Relaxed crystal structures

Zr2Co2Ga (P4/mbm), relaxed in r2SCAN:
{"group": "P4/mbm", "cell": {"a": 6.978, "c": 3.34}, "sites": [["Zr", "4g", 0.1806, 0.6806, 0], ["Co", "4h", 0.3817, 0.8817, 0.5], ["Ga", "2b", 0, 0, 0.5]]}

ZrCoSi (Imm2), relaxed in r2SCAN:
{"group": "Imm2", "cell": {"a": 3.92, "b": 6.785, "c": 6.765}, "sites": [["Zr", "2a", 0, 0, 0], ["Zr", "2b", 0, 0.5, 0.0568], ["Co", "4d", 0, 0.1993, 0.358], ["Si", "4d", 0, 0.2702, 0.6908]]}
